Relaxed point defects in TeSO4 (Cc)

Each is one defect in a periodic cell, named by the atoms that it adds and removes. Nearby atoms may have rearranged, and its site needn't be the most stable one. Unless it was free, the lattice is the bulk crystal's, which may come from another functional.

S in place of one O atom (O39S11Te10, charge +3, atomic moments summing to 0.7 μB), loosely relaxed in r2SCAN:
60
Lattice="-0.6797 -6.1572 7.5817 -0.6797 6.1572 7.5817 -10.0407 0 3.7437" pbc="T T T"
O -1.018 0.61 1.31
O -2.301 -0.562 3.187
Te -2.286 1.379 3.741
S -6.644 -1.432 4.478
O -5.315 -0.908 4.773
O -3.007 0.631 5.322
S -8.083 -0.329 5.46
Te -3.207 -1.325 5.788
O -2.099 -4.537 6.251
O -8.106 2.561 6.311
O -5.916 1.521 6.438
O -1.402 -1.325 6.757
O -3.989 -3.099 6.942
S -7.367 1.431 6.874
O -0.677 5.463 6.94
O -4.022 -0.562 7.313
O -9.791 -1.101 7.748
Te -4.212 1.409 7.758
O -3.361 4.578 8.139
S -1.026 -1.545 8.292
O -7.452 -1.325 8.411
S -5.017 4.65 8.442
O -1.313 -2.979 8.568
S -8.887 -1.654 8.734
O -5.284 3.181 8.731
O -10.303 1.465 8.868
O -6.608 -4.834 9.031
O -9.053 -3.112 8.959
O -5.328 0.644 9.108
O -2.579 1.138 9.063
Te -9.672 4.644 9.327
Te -1.922 4.811 9.411
Te -5.516 -1.388 9.535
O -8.272 1.603 10.106
O -4.586 -4.59 10.224
S -9.92 1.577 10.299
S -6.189 -4.522 10.435
S -2.219 1.599 10.49
O -2.68 3.03 10.599
O -7.645 4.887 10.633
O -6.395 -3.01 10.67
O -3.849 -1.298 10.732
O -10.211 3.034 10.692
O -6.526 -0.534 10.94
Te -10.674 -4.9 11.196
Te -6.696 1.426 11.256
O -9.48 -1.442 11.8
O -1.887 -1.638 11.944
S -3.464 -1.58 12.228
O -3.825 -3.01 12.492
O -7.506 3.335 12.505
O -7.734 0.687 12.719
O -4.905 1.341 12.788
Te -7.9 -1.237 13.048
O -10.669 1.725 14.004
S -4.429 1.597 14.182
O -8.99 -0.643 14.496
O -6.153 -1.194 14.632
Te -9.081 1.29 15.139
O -10.119 0.501 16.497

S in place of one O atom (O39S11Te10, charge +1, atomic moments summing to 0.7 μB), loosely relaxed in r2SCAN:
60
Lattice="-0.6797 -6.1572 7.5817 -0.6797 6.1572 7.5817 -10.0407 0 3.7437" pbc="T T T"
O -0.878 0.553 1.348
O -2.192 -0.565 3.217
Te -2.258 1.39 3.736
S -6.615 -1.517 4.314
O -5.175 -1.169 4.519
O -3.061 3.14 4.885
S -7.831 -0.381 5.302
O -3.091 0.644 5.266
Te -3.285 -1.317 5.763
O -2.05 -4.554 6.3
O -6.04 1.776 6.546
O -3.972 -3.117 6.922
O -1.519 -1.231 6.908
O -0.659 5.443 6.872
O -4.262 -0.541 7.169
S -7.488 1.831 7.161
O -9.646 -1.253 7.557
Te -4.369 1.474 7.714
O -3.269 4.552 8.219
O -7.353 -1.523 8.317
S -1.115 -1.554 8.393
S -4.891 4.636 8.528
O -1.318 -3.011 8.587
S -8.925 -1.607 8.791
O -10.313 1.275 8.874
O -5.162 3.151 8.855
O -6.598 -4.889 9.031
O -9.086 -3.136 8.98
O -5.473 0.636 9.017
O -2.67 1.176 9.128
Te -9.633 4.683 9.221
Te -5.698 -1.395 9.42
Te -1.776 4.759 9.502
O -8.297 1.598 10.086
O -4.548 -4.587 10.177
S -9.936 1.55 10.29
S -6.154 -4.564 10.432
O -7.56 4.744 10.442
S -2.249 1.594 10.529
O -10.258 3.016 10.555
O -6.419 -3.074 10.655
O -2.649 3.053 10.678
O -3.922 -1.201 10.836
O -6.664 -0.574 10.857
Te -10.565 -4.985 11.202
Te -6.739 1.395 11.261
O -1.834 -1.621 11.861
O -9.546 -1.398 11.908
S -3.437 -1.549 12.215
O -7.503 3.232 12.359
O -7.761 0.707 12.721
O -4.864 1.286 12.823
Te -7.989 -1.224 13.136
O -10.694 1.719 14.013
O -8.89 -3.161 14.104
S -4.374 1.57 14.2
O -8.97 -0.529 14.586
O -6.077 -1.251 14.74
Te -9.099 1.474 15.2
O -10.1 0.556 16.525

S in place of one O atom (O39S11Te10, charge -1, atomic moments summing to 0.7 μB), loosely relaxed in r2SCAN:
60
Lattice="-0.6797 -6.1572 7.5817 -0.6797 6.1572 7.5817 -10.0407 0 3.7437" pbc="T T T"
O -0.94 0.558 1.398
O -1.959 -0.64 3.308
Te -2.163 1.339 3.749
O -5.031 -1.621 4.353
S -6.607 -1.528 4.658
O -2.95 3.101 4.941
O -3.23 0.577 5.119
O -8.17 1.15 5.285
Te -3.449 -1.405 5.608
O -2.172 -4.531 6.318
O -6.044 1.705 6.272
S -7.676 1.561 6.629
O -4.173 -3.136 6.8
O -4.593 -0.587 6.889
O -8.021 3.013 6.86
O -9.127 -1.124 7.032
O -1.999 -1.161 7.174
Te -4.528 1.396 7.454
O -7.095 -1.661 8.194
O -3.202 4.472 8.289
S -8.73 -1.536 8.418
O -9.118 -2.99 8.582
S -1.89 -1.624 8.64
O -1.893 -3.157 8.701
O -5.196 3.093 8.691
S -4.819 4.585 8.662
O -5.51 0.625 8.881
O -6.522 -4.978 9.114
O -10.459 1.098 9.118
O -2.63 1.178 9.086
Te -5.568 -1.354 9.403
Te -9.504 4.829 9.381
Te -1.655 4.729 9.456
O -4.374 -4.617 10.104
O -8.337 1.58 10.097
S -5.998 -4.58 10.44
S -2.115 1.543 10.43
S -9.952 1.557 10.445
O -6.231 -3.083 10.623
O -10.254 3.044 10.579
O -2.416 3.022 10.663
O -6.575 -0.559 10.798
O -10.53 5.61 10.777
O -7.762 5.035 10.868
O -3.855 -1.124 11.059
Te -10.713 -4.721 11.337
Te -6.775 1.413 11.292
S -9.367 -1.738 11.528
O -1.731 -1.582 12.032
S -3.333 -1.567 12.382
O -7.641 3.155 12.424
O -7.69 0.639 12.743
O -4.908 1.175 12.805
Te -7.857 -1.415 13.138
O -10.542 1.605 13.832
S -4.478 1.551 14.179
O -8.938 -0.593 14.565
O -6.003 -0.981 15.007
Te -9 1.332 15.028
O -10.042 0.643 16.471

S in place of one O atom (O39S11Te10, charge -3, atomic moments summing to 0.7 μB), loosely relaxed in r2SCAN:
60
Lattice="-0.6797 -6.1572 7.5817 -0.6797 6.1572 7.5817 -10.0407 0 3.7437" pbc="T T T"
O -0.876 0.751 1.524
O -1.924 -0.626 3.257
Te -2.135 1.256 3.715
O -5.054 -1.694 4.33
S -6.6 -1.637 4.647
O -3.122 3.192 5.019
O -3.245 0.559 5.085
O -7.725 1.028 5.235
Te -3.443 -1.45 5.646
O -2.443 -4.442 6.201
O -5.813 1.914 6.39
S -7.394 1.51 6.587
O -4.365 -3.05 6.737
O -7.961 2.927 6.74
O -4.661 -0.547 6.82
O -9.01 -1.086 6.997
O -2.096 -1.02 7.169
Te -4.311 1.345 7.503
O -7.007 -1.676 8.161
O -3.138 4.678 8.172
S -8.617 -1.554 8.357
O -9.02 -3.019 8.499
S -4.716 4.597 8.649
O -2.11 -3.017 8.673
S -2.199 -1.425 8.72
O -4.913 3.086 8.773
O -5.335 0.601 8.929
O -10.474 0.923 9.041
O -2.564 1.192 9.097
O -6.548 -5.097 9.197
Te -1.52 5.008 9.249
Te -5.479 -1.374 9.438
Te -9.675 4.772 9.505
O -4.38 -4.648 10.081
O -8.436 1.555 10.091
S -10.006 1.403 10.391
S -5.973 -4.647 10.487
S -2.089 1.577 10.472
O -10.448 2.852 10.548
O -6.247 -3.156 10.634
O -2.333 3.026 10.649
O -6.619 -0.602 10.745
O -7.787 4.845 10.848
O -10.608 5.51 10.902
O -3.988 -1.041 11.122
Te -6.783 1.388 11.314
S -9.435 -1.793 11.474
Te -10.499 -4.007 11.633
O -1.878 -1.548 12.091
S -3.474 -1.511 12.463
O -7.631 3.035 12.476
O -7.831 0.528 12.645
O -5.188 1.245 12.709
Te -7.834 -1.462 13.175
O -10.486 1.527 13.862
S -4.571 1.621 14.099
O -8.926 -0.716 14.566
O -6.045 -1.101 14.992
Te -8.998 1.244 15.081
O -10.052 0.57 16.499
